Relaxed surfaces of OYPb (P4/nmm)

Miller indices refer to the conventional cell with roughly a = 4.0 Å, c = 7.8 Å. A slab's termination, or an adsorbate's site, needn't be the most stable one. Unless it was free, the lattice is the bulk crystal's, which may come from another functional.

A (001) slab (4 O, 4 Pb and 4 Y atoms), relaxed in r2SCAN with the first 6 atoms held:
12
Lattice="4.0154 0 0 0 4.0154 0 0 0 28.7588" pbc="T T F"
Pb 2.008 0 11.894
Pb 0 2.008 13.286
Y 2.008 0 15.473
O 0 0 16.501
O 2.008 2.008 16.501
Y 0 2.008 17.529
Y 2.008 0 7.819
O 0 0 8.695
O 2.008 2.008 8.695
Y 0 2.008 9.844
Pb 2.008 0 19.794
Pb 0 2.008 21.503

A (102) slab (10 O, 10 Pb and 10 Y atoms), relaxed in r2SCAN:
30
Lattice="4.0154 0 0 0 11.2116 0 0 0 27.9087" pbc="T T F"
Pb 0 3.838 7.51
O 0 11.098 7.802
Pb 2.008 6.14 8.042
Y 2.008 0.581 8.465
Y 0 9.008 8.51
O 2.008 9.707 9.16
Pb 2.008 3.549 10.162
O 0 8.393 10.613
Y 0 6.2 11.159
Pb 0 1.115 11.307
Y 2.008 9.074 11.353
O 2.008 6.922 11.931
O 0 5.46 13.286
Pb 2.008 0.36 13.63
Y 0 3.294 13.884
Y 2.008 6.186 14.025
Pb 0 9.12 14.279
O 2.008 4.02 14.623
O 0 2.558 15.978
Y 0 0.406 16.556
Pb 2.008 8.365 16.602
Y 2.008 3.28 16.75
O 2.008 1.087 17.296
Pb 0 5.931 17.747
O 0 10.984 18.749
Y 2.008 0.472 19.399
Y 0 8.899 19.443
Pb 0 3.34 19.867
O 2.008 9.594 20.107
Pb 2.008 5.642 20.399

A (103) slab (10 O, 10 Pb and 10 Y atoms), relaxed in r2SCAN with the first 11 atoms held:
30
Lattice="4.0154 0 0 0 14.3638 0 0 0 25.7253" pbc="T T F"
Y 2.008 4.821 11.283
O 2.008 2.577 11.514
Pb 0 7.696 12.024
Pb 2.008 10.138 12.098
O 0 0.893 12.608
Y 0 13.014 12.839
Y 2.008 1.453 13.47
O 2.008 13.573 13.701
Pb 0 4.329 14.211
Pb 2.008 6.771 14.285
O 0 11.89 14.795
Pb 2.008 2.764 7.348
Pb 0 0.446 7.416
O 0 7.545 8.333
Y 0 5.352 8.515
Y 2.008 8.09 9.136
O 2.008 5.899 9.318
Pb 0 11.05 9.688
Pb 2.008 13.512 9.739
O 0 4.255 10.422
Y 0 2.013 10.674
Y 0 9.672 14.922
Y 2.008 12.509 15.594
O 2.008 10.258 15.928
Pb 0 0.793 16.64
Pb 2.008 3.131 16.694
O 0 8.493 16.929
Y 0 6.208 17.028
Y 2.008 8.883 17.642
O 2.008 6.733 17.844

A (101) slab (8 O, 8 Pb and 8 Y atoms), relaxed in r2SCAN:
24
Lattice="4.0154 0 0 0 8.7937 0 0 0 28.4389" pbc="T T F"
Pb 0 1.853 7.795
O 0 6.827 8.05
Y 2.008 7.714 8.477
Y 0 5.07 9.348
O 2.008 5.944 9.78
Pb 2.008 2.366 10.087
Pb 0 0.129 11.094
O 0 5.143 11.593
Y 2.008 6.037 12.053
Y 0 3.277 12.861
O 2.008 4.201 13.337
Pb 2.008 0.394 13.628
Pb 0 7.109 14.811
O 0 3.302 15.102
Y 2.008 4.226 15.578
Y 0 1.466 16.386
O 2.008 2.36 16.846
Pb 2.008 7.373 17.345
Pb 0 5.137 18.352
O 0 1.559 18.659
Y 2.008 2.433 19.091
Y 0 8.582 19.962
O 2.008 0.675 20.388
Pb 2.008 5.65 20.644
